Relaxed structures from a DFT study of these cases:
- the etch reaction 1/2 Ga2O3(s) + 3 CH3OH(g) → Ga(OCH3)3(g) + 1.5 H2O(g) of bulk Ga2O3 (C2/m)
- gaseous Ga(OCH3)3
- a top Ga atom (originally bonded to 3 O) carrying 2 OCH3 (the surface has 2 H on its O atoms) on bare β-Ga2O3(010)
- a top Ga atom (originally bonded to 3 O) carrying 3 OCH3 (the surface has 3 H on its O atoms) on bare β-Ga2O3(010)
- the reaction Ga* + 3 CH3OH(g) → Ga vacancy holding 3 H + Ga(OCH3)3(g) at a top Ga atom (originally bonded to 3 O) on bare β-Ga2O3(010)
- the reaction Ga(OCH3)2* + CH3OH(g) → Ga(OCH3)3* + H* (on O) at a top Ga atom (originally bonded to 3 O) on bare β-Ga2O3(010)
- the reaction Ga(OCH3)3* + 3 H* (on O) → Ga vacancy holding 3 H + Ga(OCH3)3(g) at a top Ga atom (originally bonded to 3 O) on bare β-Ga2O3(010)

They can include metastable forms and reference structures, such as a clean host or a free molecule. Learned potentials proposed many of the starting structures, and made any amorphous part.

A slab (3 C, 48 Ga, 12 H and 75 O atoms), relaxed in r2SCAN+rVV10 with the first 40 atoms held:
138
Lattice="11.595 0 0 -2.9132 11.8541 0 0 0 27.5" pbc="T T F"
O 1.456 0.069 6.014
O 7.253 0.069 6.014
O 1.499 3.641 6.036
O 7.296 3.641 6.036
O 4.134 3.983 6
O 9.931 3.983 6
O -1.263 7.878 6
O 4.535 7.878 6
O 1.372 8.219 6.035
O 7.17 8.219 6.035
O 1.416 11.791 6.014
O 7.213 11.791 6.014
Ga 1.415 1.8 6.404
Ga 7.213 1.8 6.404
Ga -0.049 4.481 6.366
Ga 5.748 4.481 6.366
Ga 2.92 7.38 6.366
Ga 8.718 7.38 6.366
Ga 1.456 10.06 6.404
Ga 7.253 10.06 6.404
Ga 4.34 0.983 7.488
Ga 10.137 0.983 7.488
Ga 3.006 4.064 7.471
Ga 8.803 4.064 7.471
Ga -0.135 7.796 7.471
Ga 5.663 7.796 7.471
Ga -1.469 10.877 7.488
Ga 4.329 10.877 7.488
O 0.099 5.854 7.574
O 5.896 5.854 7.574
O 2.772 6.006 7.574
O 8.57 6.006 7.574
O 0.068 2.008 7.723
O 5.866 2.008 7.723
O 2.818 2.07 7.684
O 8.616 2.07 7.684
O 0.053 9.79 7.684
O 5.85 9.79 7.684
O 2.803 9.852 7.722
O 8.6 9.852 7.722
O 4.208 4.092 9.03
O 9.992 4.105 9.044
O 1.482 0.002 9.091
O 1.567 3.881 9.141
O 7.369 3.886 9.1
O -1.295 7.758 9.056
O 4.467 7.775 9.071
O 1.326 7.987 9.138
O 7.095 7.971 9.129
O 4.378 11.811 9.145
O 7.171 11.848 9.085
O 4.294 0.034 9.153
Ga 7.096 1.868 9.225
Ga 0.024 4.927 9.2
Ga 5.828 4.926 9.171
Ga 2.853 6.916 9.199
Ga 8.661 6.957 9.182
Ga 7.32 9.949 9.22
Ga 1.334 1.899 9.256
Ga 1.586 9.987 9.26
Ga 3.056 3.967 10.515
Ga 8.807 4.047 10.505
Ga -0.109 7.827 10.531
Ga 10.032 0.996 10.603
O 2.757 2.075 10.623
O 8.539 2.093 10.627
Ga 5.637 7.856 10.557
O 8.637 9.898 10.622
Ga -1.382 10.86 10.614
Ga 4.284 1.013 10.747
O 0.02 1.927 10.677
O 5.867 1.952 10.67
O 0.114 5.918 10.728
O 2.842 5.883 10.708
O 5.84 5.946 10.69
O 8.589 5.956 10.7
O 0.136 9.788 10.671
O 5.917 9.759 10.666
Ga 4.379 10.833 10.74
O 2.751 9.983 10.771
O 10.07 4.042 12.021
O -1.378 7.874 12.034
O 4.21 3.913 12.056
O 7.297 3.887 12.063
O 7.097 11.788 12.126
O 1.472 0.016 12.16
O 7.356 0.056 12.219
Ga 7.05 1.953 12.181
Ga 5.739 4.869 12.181
O 4.502 7.818 12.171
O 1.432 7.992 12.151
Ga 7.695 9.984 12.218
Ga 2.905 6.856 12.297
Ga 8.698 6.898 12.3
O 7.204 8.077 12.282
Ga 1.558 9.995 12.307
O 4.198 0.05 12.363
Ga 0.848 1.826 12.36
O 1.414 3.686 12.398
Ga 0.04 4.974 12.352
Ga 8.776 4.055 13.33
Ga -0.053 7.787 13.364
Ga 2.973 4.051 13.506
Ga 5.762 7.715 13.505
Ga 9.795 0.931 13.696
O 5.943 1.67 13.661
O 8.564 2.297 13.659
O 5.985 5.863 13.746
O 0.088 9.597 13.66
O 3.005 10.021 13.658
Ga -1.348 10.807 13.732
O 2.972 5.827 13.765
O 8.487 5.793 13.772
O -0.051 6.057 13.803
O 8.605 10.038 13.813
O -0.134 1.603 13.896
H 7 5.792 13.94
Ga 4.143 1.062 14.041
Ga 3.764 11.769 13.999
O 3.158 2.543 14.409
H 2.749 8.135 14.52
O 5.591 11.707 14.706
C 2.854 9.183 14.821
O 2.444 0.132 14.851
O 5.999 8.75 14.927
H 6.893 9.127 14.879
H 1.911 0.929 15.004
O 5.218 0.027 15.363
H 3.756 9.252 15.43
H 1.983 9.481 15.401
C 5.84 11.557 16.115
H 6.877 11.249 16.261
H 5.891 1.702 16.423
H 5.196 10.775 16.516
H 8.572 0.644 16.64
C 5.362 0.756 16.582
H 4.371 0.97 16.99
H 5.912 0.149 17.305

A slab (47 Ga, 3 H and 72 O atoms), relaxed in r2SCAN+rVV10 with the first 40 atoms held:
122
Lattice="11.595 0 0 -2.9132 11.8541 0 0 0 27.5" pbc="T T F"
O 1.456 0.069 6.014
O 7.253 0.069 6.014
O 1.499 3.641 6.036
O 7.296 3.641 6.036
O 4.134 3.983 6
O 9.931 3.983 6
O -1.263 7.878 6
O 4.535 7.878 6
O 1.372 8.219 6.035
O 7.17 8.219 6.035
O 1.416 11.791 6.014
O 7.213 11.791 6.014
Ga 1.415 1.8 6.404
Ga 7.213 1.8 6.404
Ga -0.049 4.481 6.366
Ga 5.748 4.481 6.366
Ga 2.92 7.38 6.366
Ga 8.718 7.38 6.366
Ga 1.456 10.06 6.404
Ga 7.253 10.06 6.404
Ga 4.34 0.983 7.488
Ga 10.137 0.983 7.488
Ga 3.006 4.064 7.471
Ga 8.803 4.064 7.471
Ga -0.135 7.796 7.471
Ga 5.663 7.796 7.471
Ga -1.469 10.877 7.488
Ga 4.329 10.877 7.488
O 0.099 5.854 7.574
O 5.896 5.854 7.574
O 2.772 6.006 7.574
O 8.57 6.006 7.574
O 0.068 2.008 7.723
O 5.866 2.008 7.723
O 2.818 2.07 7.684
O 8.616 2.07 7.684
O 0.053 9.79 7.684
O 5.85 9.79 7.684
O 2.803 9.852 7.722
O 8.6 9.852 7.722
O 4.191 4.088 9.047
O 9.994 4.079 9.043
O -1.349 7.78 9.034
O 4.284 0.023 9.121
O 10.098 0 9.089
O 1.569 3.877 9.115
O 7.353 3.874 9.142
O 4.476 7.8 9.051
O 1.29 7.985 9.114
O 7.115 7.988 9.138
O 4.349 11.826 9.122
O -1.415 11.85 9.095
Ga 1.333 1.9 9.245
Ga 0.019 4.909 9.184
Ga 5.811 4.928 9.201
Ga 8.636 6.909 9.202
Ga 2.858 6.956 9.179
Ga 1.541 9.973 9.19
Ga 7.129 1.883 9.279
Ga 7.325 9.96 9.263
Ga 3.006 4.045 10.53
Ga 8.829 3.978 10.536
Ga -0.174 7.796 10.492
Ga 5.659 7.878 10.541
Ga 10.117 0.998 10.606
O 8.612 2.067 10.601
O 0.07 9.785 10.616
O 5.88 9.805 10.642
Ga -1.457 10.897 10.648
Ga 4.306 1.026 10.666
O 0.139 1.851 10.743
O 2.771 2.076 10.66
O 0.035 5.918 10.696
O 8.644 5.888 10.716
O 2.844 5.961 10.689
O 5.876 5.973 10.697
O 2.71 9.969 10.72
Ga 4.33 10.818 10.669
O 5.92 1.867 10.769
O 8.531 10.049 10.763
O 4.255 4.016 12.012
O -1.337 7.897 12.036
O 1.489 3.909 12.08
O 10.046 3.893 12.113
O 1.47 8.012 12.122
O 4.487 7.958 12.117
O 7.284 8.051 12.141
Ga 1.361 9.96 12.073
O 1.63 0.007 12.206
O 7.338 0.007 12.236
O 7.228 3.806 12.181
O 9.946 0.061 12.276
Ga 1.322 1.932 12.323
Ga -0.032 4.964 12.317
Ga 5.781 4.993 12.295
Ga 2.973 6.905 12.294
Ga 8.735 6.878 12.307
O 1.394 11.839 12.25
Ga 6.832 1.888 12.487
Ga 7.632 9.991 12.455
H 5.366 11.753 12.503
Ga 2.945 4.162 13.349
Ga 0.009 7.752 13.345
Ga 10.126 1.522 13.429
Ga 8.655 4.112 13.4
Ga 5.851 7.744 13.385
O 0.238 9.588 13.644
O 2.774 2.376 13.68
Ga 4.103 1.104 13.757
O 0.176 1.897 13.807
O 8.551 2.287 13.819
O 8.695 5.844 13.784
O 2.906 5.885 13.78
O 0.016 6.031 13.776
O 5.846 6.015 13.78
Ga -1.185 10.807 13.751
O 5.696 1.859 13.908
O 6.133 9.504 13.941
O 8.791 10.076 13.888
H 6.716 9.601 14.708
O 2.803 0.094 14.859
H 2.257 0.844 15.147

A slab (47 Ga, 3 H and 72 O atoms), relaxed in r2SCAN+rVV10 with the first 40 atoms held:
122
Lattice="11.595 0 0 -2.9132 11.8541 0 0 0 27.5" pbc="T T F"
O 1.456 0.069 6.014
O 7.253 0.069 6.014
O 1.499 3.641 6.036
O 7.296 3.641 6.036
O 4.134 3.983 6
O 9.931 3.983 6
O -1.263 7.878 6
O 4.535 7.878 6
O 1.372 8.219 6.035
O 7.17 8.219 6.035
O 1.416 11.791 6.014
O 7.213 11.791 6.014
Ga 1.415 1.8 6.404
Ga 7.213 1.8 6.404
Ga -0.049 4.481 6.366
Ga 5.748 4.481 6.366
Ga 2.92 7.38 6.366
Ga 8.718 7.38 6.366
Ga 1.456 10.06 6.404
Ga 7.253 10.06 6.404
Ga 4.34 0.983 7.488
Ga 10.137 0.983 7.488
Ga 3.006 4.064 7.471
Ga 8.803 4.064 7.471
Ga -0.135 7.796 7.471
Ga 5.663 7.796 7.471
Ga -1.469 10.877 7.488
Ga 4.329 10.877 7.488
O 0.099 5.854 7.574
O 5.896 5.854 7.574
O 2.772 6.006 7.574
O 8.57 6.006 7.574
O 0.068 2.008 7.723
O 5.866 2.008 7.723
O 2.818 2.07 7.684
O 8.616 2.07 7.684
O 0.053 9.79 7.684
O 5.85 9.79 7.684
O 2.803 9.852 7.722
O 8.6 9.852 7.722
O 4.197 4.087 9.045
O 9.992 4.08 9.047
O -1.348 7.778 9.037
O 4.467 7.795 9.037
O 4.286 0.024 9.121
O 10.098 0.003 9.09
O 1.573 3.876 9.112
O 7.354 3.876 9.147
O 1.286 7.985 9.111
O 7.117 7.988 9.144
O -1.415 11.848 9.098
O 4.348 11.832 9.118
Ga 1.344 1.899 9.241
Ga 0.02 4.904 9.183
Ga 5.813 4.933 9.202
Ga 8.637 6.906 9.208
Ga 2.849 6.954 9.175
Ga 1.534 9.973 9.187
Ga 7.133 1.887 9.277
Ga 7.327 9.961 9.273
Ga 3.014 4.042 10.529
Ga 8.828 3.983 10.543
Ga -0.171 7.791 10.496
Ga 5.639 7.884 10.523
Ga 10.134 1.012 10.599
O 8.615 2.068 10.606
O 0.066 9.788 10.614
O 5.864 9.798 10.616
Ga 4.315 1.023 10.669
O 0.154 1.857 10.742
O 2.784 2.077 10.658
O 0.035 5.911 10.695
O 8.647 5.893 10.729
O 2.841 5.953 10.68
O 5.88 5.985 10.696
O 2.708 9.97 10.717
Ga 4.325 10.819 10.658
Ga -1.465 10.898 10.655
O 5.933 1.859 10.775
O 8.516 10.067 10.785
O 4.268 4.024 12.011
O -1.33 7.897 12.04
O 1.501 3.911 12.08
O 10.052 3.885 12.118
O 1.462 8.003 12.102
O 4.465 7.956 12.094
Ga 1.357 9.957 12.065
O 1.657 0.016 12.206
O 7.232 3.811 12.184
O 7.309 8.072 12.196
O 4.479 11.842 12.244
O 9.955 0.087 12.278
Ga 1.341 1.935 12.323
Ga -0.025 4.96 12.318
Ga 5.79 5.007 12.297
Ga 2.96 6.894 12.283
Ga 8.742 6.884 12.327
O 1.417 11.837 12.253
H 5.467 11.83 12.376
Ga 6.851 1.884 12.487
Ga 7.651 10.005 12.513
Ga 2.957 4.165 13.35
Ga 0.014 7.752 13.347
Ga 10.146 1.549 13.435
Ga 8.659 4.113 13.406
Ga 5.84 7.767 13.365
O 0.269 9.586 13.646
O 2.797 2.378 13.677
Ga 4.124 1.105 13.758
O 0.197 1.914 13.807
O 8.558 2.288 13.82
O 8.706 5.839 13.796
O 2.907 5.888 13.777
O 0.026 6.03 13.774
O 5.847 6.041 13.774
O 6.082 9.566 13.847
H 5.271 10.088 13.796
Ga -1.152 10.814 13.754
O 5.727 1.835 13.914
O 8.843 10.07 13.891
O 2.842 0.092 14.865
H 2.296 0.832 15.178

A molecule (3 C, 1 Ga, 9 H and 3 O atoms), relaxed in r2SCAN+rVV10:
16
pbc="F F F"
Ga -0.002 0.001 0
O 0.465 -1.317 -1.074
C 1.039 -1.035 -2.346
H 0.413 -1.475 -3.127
H 1.136 0.036 -2.542
H 2.032 -1.489 -2.401
O 0.236 1.673 -0.503
C -0.124 2.74 0.368
H -0.648 2.4 1.266
H 0.776 3.279 0.677
H -0.774 3.433 -0.171
O -0.711 -0.355 1.574
C -0.914 -1.705 1.978
H -1.983 -1.884 2.119
H -0.535 -2.43 1.251
H -0.406 -1.873 2.931

A molecule (3 C, 1 Ga, 9 H and 3 O atoms), relaxed in r2SCAN+rVV10:
16
pbc="F F F"
Ga -0.671 -0.124 0.049
O 0.659 0.911 -0.503
C 2.03 0.617 -0.292
H 2.268 0.468 0.766
H 2.35 -0.271 -0.846
H 2.613 1.468 -0.652
O -0.54 -1.633 0.954
C 0.701 -2.184 1.363
H 1.204 -1.558 2.107
H 1.386 -2.342 0.524
H 0.497 -3.154 1.819
O -2.297 0.412 -0.345
C -2.497 1.609 -1.087
H -3.006 1.369 -2.025
H -1.563 2.128 -1.322
H -3.134 2.284 -0.511

A slab (47 Ga, 3 H and 72 O atoms), relaxed in r2SCAN+rVV10 with the first 40 atoms held:
122
Lattice="11.595 0 0 -2.9132 11.8541 0 0 0 27.5" pbc="T T F"
O 1.456 0.069 6.014
O 7.253 0.069 6.014
O 1.499 3.641 6.036
O 7.296 3.641 6.036
O 4.134 3.983 6
O 9.931 3.983 6
O -1.263 7.878 6
O 4.535 7.878 6
O 1.372 8.219 6.035
O 7.17 8.219 6.035
O 1.416 11.791 6.014
O 7.213 11.791 6.014
Ga 1.415 1.8 6.404
Ga 7.213 1.8 6.404
Ga -0.049 4.481 6.366
Ga 5.748 4.481 6.366
Ga 2.92 7.38 6.366
Ga 8.718 7.38 6.366
Ga 1.456 10.06 6.404
Ga 7.253 10.06 6.404
Ga 4.34 0.983 7.488
Ga 10.137 0.983 7.488
Ga 3.006 4.064 7.471
Ga 8.803 4.064 7.471
Ga -0.135 7.796 7.471
Ga 5.663 7.796 7.471
Ga -1.469 10.877 7.488
Ga 4.329 10.877 7.488
O 0.099 5.854 7.574
O 5.896 5.854 7.574
O 2.772 6.006 7.574
O 8.57 6.006 7.574
O 0.068 2.008 7.723
O 5.866 2.008 7.723
O 2.818 2.07 7.684
O 8.616 2.07 7.684
O 0.053 9.79 7.684
O 5.85 9.79 7.684
O 2.803 9.852 7.722
O 8.6 9.852 7.722
O 4.191 4.089 9.047
O 9.994 4.079 9.043
O -1.349 7.78 9.034
O 4.284 0.023 9.121
O 10.097 0 9.089
O 1.568 3.877 9.116
O 7.353 3.874 9.142
O 4.476 7.799 9.051
O 1.29 7.985 9.114
O 7.115 7.988 9.138
O 4.349 11.826 9.122
O -1.415 11.85 9.095
Ga 1.333 1.9 9.245
Ga 0.019 4.909 9.184
Ga 5.811 4.929 9.201
Ga 8.637 6.909 9.202
Ga 2.858 6.956 9.179
Ga 1.54 9.973 9.19
Ga 7.129 1.883 9.279
Ga 7.325 9.959 9.263
Ga 3.006 4.045 10.53
Ga 8.828 3.977 10.536
Ga -0.173 7.795 10.492
Ga 5.659 7.879 10.541
Ga 10.117 0.998 10.605
O 8.612 2.067 10.6
O 0.07 9.786 10.616
O 5.88 9.805 10.641
Ga -1.458 10.897 10.648
Ga 4.306 1.026 10.666
O 0.138 1.85 10.743
O 2.771 2.076 10.66
O 0.034 5.917 10.696
O 8.645 5.887 10.716
O 2.843 5.96 10.689
O 5.874 5.974 10.697
O 2.71 9.968 10.72
Ga 4.33 10.818 10.669
O 5.921 1.867 10.77
O 8.53 10.049 10.763
O 4.255 4.016 12.011
O -1.338 7.897 12.036
O 1.489 3.909 12.08
O 10.045 3.893 12.113
O 1.469 8.011 12.12
O 4.486 7.959 12.116
O 7.284 8.051 12.141
Ga 1.36 9.96 12.073
O 1.629 0.007 12.206
O 7.337 0.007 12.236
O 7.228 3.807 12.18
O 9.946 0.061 12.276
Ga 1.321 1.933 12.323
Ga -0.032 4.964 12.317
Ga 5.78 4.994 12.295
Ga 2.972 6.905 12.294
Ga 8.735 6.878 12.306
O 1.394 11.84 12.251
Ga 6.832 1.888 12.488
Ga 7.633 9.991 12.456
H 5.364 11.751 12.504
Ga 2.945 4.162 13.349
Ga 0.009 7.752 13.345
Ga 10.125 1.523 13.428
Ga 8.654 4.113 13.399
Ga 5.85 7.745 13.385
O 0.238 9.587 13.643
O 2.774 2.376 13.68
Ga 4.103 1.105 13.756
O 0.174 1.898 13.807
O 8.55 2.287 13.818
O 8.694 5.844 13.784
O 2.904 5.885 13.779
O 0.015 6.031 13.776
O 5.848 6.016 13.78
Ga -1.185 10.807 13.751
O 5.696 1.858 13.908
O 6.133 9.505 13.94
O 8.791 10.075 13.889
H 6.713 9.603 14.708
O 2.804 0.093 14.859
H 2.258 0.843 15.149

A slab (47 Ga, 3 H and 72 O atoms), relaxed in r2SCAN+rVV10 with the first 40 atoms held:
122
Lattice="11.595 0 0 -2.9132 11.8541 0 0 0 27.5" pbc="T T F"
O 1.456 0.069 6.014
O 7.253 0.069 6.014
O 1.499 3.641 6.036
O 7.296 3.641 6.036
O 4.134 3.983 6
O 9.931 3.983 6
O -1.263 7.878 6
O 4.535 7.878 6
O 1.372 8.219 6.035
O 7.17 8.219 6.035
O 1.416 11.791 6.014
O 7.213 11.791 6.014
Ga 1.415 1.8 6.404
Ga 7.213 1.8 6.404
Ga -0.049 4.481 6.366
Ga 5.748 4.481 6.366
Ga 2.92 7.38 6.366
Ga 8.718 7.38 6.366
Ga 1.456 10.06 6.404
Ga 7.253 10.06 6.404
Ga 4.34 0.983 7.488
Ga 10.137 0.983 7.488
Ga 3.006 4.064 7.471
Ga 8.803 4.064 7.471
Ga -0.135 7.796 7.471
Ga 5.663 7.796 7.471
Ga -1.469 10.877 7.488
Ga 4.329 10.877 7.488
O 0.099 5.854 7.574
O 5.896 5.854 7.574
O 2.772 6.006 7.574
O 8.57 6.006 7.574
O 0.068 2.008 7.723
O 5.866 2.008 7.723
O 2.818 2.07 7.684
O 8.616 2.07 7.684
O 0.053 9.79 7.684
O 5.85 9.79 7.684
O 2.803 9.852 7.722
O 8.6 9.852 7.722
O 4.197 4.087 9.045
O 9.992 4.08 9.047
O -1.348 7.778 9.037
O 4.467 7.795 9.037
O 4.286 0.024 9.121
O 10.098 0.003 9.09
O 1.573 3.876 9.112
O 7.354 3.876 9.147
O 1.286 7.985 9.112
O 7.117 7.988 9.144
O -1.415 11.848 9.098
O 4.348 11.832 9.118
Ga 1.344 1.899 9.241
Ga 0.02 4.904 9.183
Ga 5.813 4.933 9.202
Ga 8.637 6.906 9.208
Ga 2.849 6.954 9.175
Ga 1.534 9.973 9.187
Ga 7.133 1.887 9.277
Ga 7.327 9.961 9.273
Ga 3.014 4.042 10.529
Ga 8.828 3.983 10.543
Ga -0.171 7.791 10.496
Ga 5.639 7.884 10.523
Ga 10.134 1.012 10.599
O 8.615 2.068 10.606
O 0.066 9.788 10.614
O 5.864 9.798 10.616
Ga 4.315 1.023 10.669
O 0.154 1.857 10.742
O 2.784 2.077 10.658
O 0.035 5.911 10.695
O 8.646 5.893 10.729
O 2.841 5.953 10.68
O 5.88 5.985 10.696
O 2.708 9.97 10.717
Ga 4.325 10.819 10.658
Ga -1.465 10.898 10.655
O 5.933 1.859 10.775
O 8.516 10.067 10.785
O 4.268 4.024 12.011
O -1.33 7.897 12.04
O 1.501 3.911 12.081
O 10.052 3.885 12.118
O 1.462 8.003 12.102
O 4.465 7.956 12.094
Ga 1.357 9.957 12.065
O 1.657 0.016 12.206
O 7.232 3.811 12.184
O 7.309 8.072 12.196
O 4.479 11.843 12.244
O 9.955 0.087 12.278
Ga 1.341 1.935 12.323
Ga -0.025 4.96 12.318
Ga 5.79 5.007 12.297
Ga 2.96 6.894 12.283
Ga 8.742 6.885 12.327
O 1.417 11.837 12.253
H 5.468 11.83 12.376
Ga 6.851 1.884 12.487
Ga 7.651 10.005 12.513
Ga 2.957 4.164 13.35
Ga 0.014 7.752 13.347
Ga 10.146 1.549 13.435
Ga 8.659 4.113 13.406
Ga 5.84 7.767 13.365
O 0.269 9.586 13.646
O 2.798 2.378 13.677
Ga 4.124 1.105 13.758
O 0.197 1.913 13.808
O 8.558 2.288 13.821
O 8.706 5.839 13.796
O 2.907 5.888 13.777
O 0.026 6.03 13.774
O 5.847 6.041 13.774
O 6.081 9.566 13.847
H 5.271 10.088 13.795
Ga -1.152 10.814 13.755
O 5.727 1.834 13.915
O 8.843 10.07 13.891
O 2.842 0.092 14.865
H 2.297 0.832 15.178

A slab (47 Ga, 3 H and 72 O atoms), relaxed in r2SCAN+rVV10 with the first 40 atoms held:
122
Lattice="11.595 0 0 -2.9132 11.8541 0 0 0 27.5" pbc="T T F"
O 1.456 0.069 6.014
O 7.253 0.069 6.014
O 1.499 3.641 6.036
O 7.296 3.641 6.036
O 4.134 3.983 6
O 9.931 3.983 6
O -1.263 7.878 6
O 4.535 7.878 6
O 1.372 8.219 6.035
O 7.17 8.219 6.035
O 1.416 11.791 6.014
O 7.213 11.791 6.014
Ga 1.415 1.8 6.404
Ga 7.213 1.8 6.404
Ga -0.049 4.481 6.366
Ga 5.748 4.481 6.366
Ga 2.92 7.38 6.366
Ga 8.718 7.38 6.366
Ga 1.456 10.06 6.404
Ga 7.253 10.06 6.404
Ga 4.34 0.983 7.488
Ga 10.137 0.983 7.488
Ga 3.006 4.064 7.471
Ga 8.803 4.064 7.471
Ga -0.135 7.796 7.471
Ga 5.663 7.796 7.471
Ga -1.469 10.877 7.488
Ga 4.329 10.877 7.488
O 0.099 5.854 7.574
O 5.896 5.854 7.574
O 2.772 6.006 7.574
O 8.57 6.006 7.574
O 0.068 2.008 7.723
O 5.866 2.008 7.723
O 2.818 2.07 7.684
O 8.616 2.07 7.684
O 0.053 9.79 7.684
O 5.85 9.79 7.684
O 2.803 9.852 7.722
O 8.6 9.852 7.722
O 4.197 4.089 9.045
O 9.99 4.08 9.047
O -1.351 7.781 9.036
O 4.463 7.795 9.034
O 4.288 0.022 9.12
O 10.098 0.002 9.091
O 1.573 3.876 9.109
O 7.353 3.877 9.146
O 1.284 7.985 9.113
O 7.116 7.99 9.146
O -1.412 11.845 9.101
O 4.348 11.832 9.117
Ga 1.349 1.898 9.24
Ga 0.02 4.903 9.182
Ga 5.812 4.934 9.203
Ga 8.636 6.908 9.207
Ga 2.847 6.952 9.176
Ga 1.536 9.973 9.187
Ga 7.134 1.887 9.276
Ga 7.329 9.962 9.278
Ga 3.014 4.04 10.53
Ga 8.822 3.985 10.542
Ga -0.174 7.79 10.492
Ga 5.631 7.886 10.519
Ga 10.135 1.011 10.599
O 2.788 2.075 10.647
O 8.615 2.066 10.607
O 0.067 9.787 10.623
O 5.863 9.796 10.613
Ga 4.319 1.021 10.668
O 0.158 1.848 10.739
O 0.037 5.911 10.695
O 8.644 5.898 10.727
O 2.846 5.953 10.681
O 5.88 5.99 10.696
O 2.711 9.962 10.714
Ga 4.325 10.819 10.657
Ga -1.459 10.903 10.663
O 5.936 1.86 10.775
O 8.52 10.076 10.794
O 4.27 4.022 12.012
O -1.326 7.895 12.04
O 1.507 3.913 12.068
O 10.045 3.893 12.108
O 1.473 8.002 12.112
O 4.468 7.955 12.099
Ga 1.364 9.954 12.067
O 1.668 0.023 12.222
O 7.235 3.82 12.175
O 7.325 8.082 12.209
O 1.428 11.835 12.249
O 4.478 11.838 12.245
O 9.955 0.084 12.28
Ga 1.334 1.94 12.326
Ga -0.025 4.949 12.314
Ga 5.789 5.01 12.297
Ga 2.967 6.884 12.289
Ga 8.746 6.882 12.327
H 5.467 11.824 12.375
Ga 6.859 1.888 12.483
Ga 7.665 10.011 12.528
Ga 2.954 4.144 13.35
Ga 0.018 7.734 13.342
Ga 10.134 1.55 13.431
Ga 8.658 4.116 13.402
Ga 5.849 7.772 13.363
O 2.789 2.348 13.642
O 0.268 9.562 13.667
Ga 4.133 1.124 13.757
O 0.171 1.968 13.783
O 8.545 2.289 13.81
O 8.71 5.841 13.799
O 2.912 5.869 13.779
O 0.028 6.016 13.773
O 5.853 6.045 13.773
H 5.278 10.093 13.775
Ga -1.137 10.837 13.762
O 5.738 1.847 13.913
O 6.087 9.572 13.852
O 8.857 10.097 13.91
O 3.004 0.01 14.879
H 0.582 11.179 15.351

A molecule (6 C, 2 Ga, 18 H and 6 O atoms), relaxed in r2SCAN+rVV10:
32
pbc="F F F"
Ga 1.42 -0.184 -0.27
O 2.625 -0.128 1.04
C 2.165 -0.227 2.378
H 2.945 0.161 3.039
H 1.248 0.348 2.561
H 1.966 -1.268 2.658
O -0.151 -1.232 0.015
C -0.442 -2.45 -0.683
H 0.207 -2.539 -1.555
H -0.279 -3.295 -0.013
H -1.483 -2.441 -1.009
O 1.918 -0.464 -1.95
C 3.286 -0.359 -2.313
H 3.44 -0.927 -3.233
H 3.568 0.682 -2.504
H 3.957 -0.759 -1.545
Ga -1.42 0.194 0.275
O 0.153 1.241 -0.004
C 0.444 2.462 0.689
H 1.478 2.442 1.038
H -0.223 2.565 1.546
H 0.307 3.303 0.009
O -2.618 0.129 -1.04
C -2.155 0.202 -2.378
H -1.181 -0.283 -2.526
H -2.881 -0.298 -3.024
H -2.061 1.242 -2.708
O -1.929 0.482 1.951
C -3.298 0.369 2.305
H -3.463 0.94 3.221
H -3.967 0.761 1.531
H -3.575 -0.673 2.499

A molecule (6 C, 2 Ga, 18 H and 6 O atoms), relaxed in r2SCAN+rVV10:
32
pbc="F F F"
Ga -0.801 0.979 -1.098
O -0.776 2.705 -0.687
C -1.353 3.655 -1.57
H -0.602 4.055 -2.259
H -2.172 3.238 -2.165
H -1.747 4.484 -0.976
O -1.721 0.423 -2.513
C -1.762 -0.968 -2.787
H -2.301 -1.112 -3.726
H -2.288 -1.524 -2.002
H -0.761 -1.399 -2.897
O 0.939 0.156 -0.984
C 2.145 0.854 -1.318
H 2.036 1.295 -2.309
H 2.352 1.641 -0.589
H 2.972 0.144 -1.337
Ga 0.692 -0.763 0.667
O 1.476 0.052 2.044
C 2.402 -0.642 2.861
H 2.82 -1.532 2.375
H 3.231 0.028 3.108
H 1.93 -0.957 3.799
O 0.855 -2.509 0.361
C 0.416 -3.431 1.341
H 0.714 -4.433 1.025
H -0.676 -3.424 1.452
H 0.859 -3.244 2.328
O -1.08 -0.049 0.503
C -1.812 0.469 1.626
H -2.219 1.449 1.375
H -2.625 -0.217 1.868
H -1.145 0.576 2.483
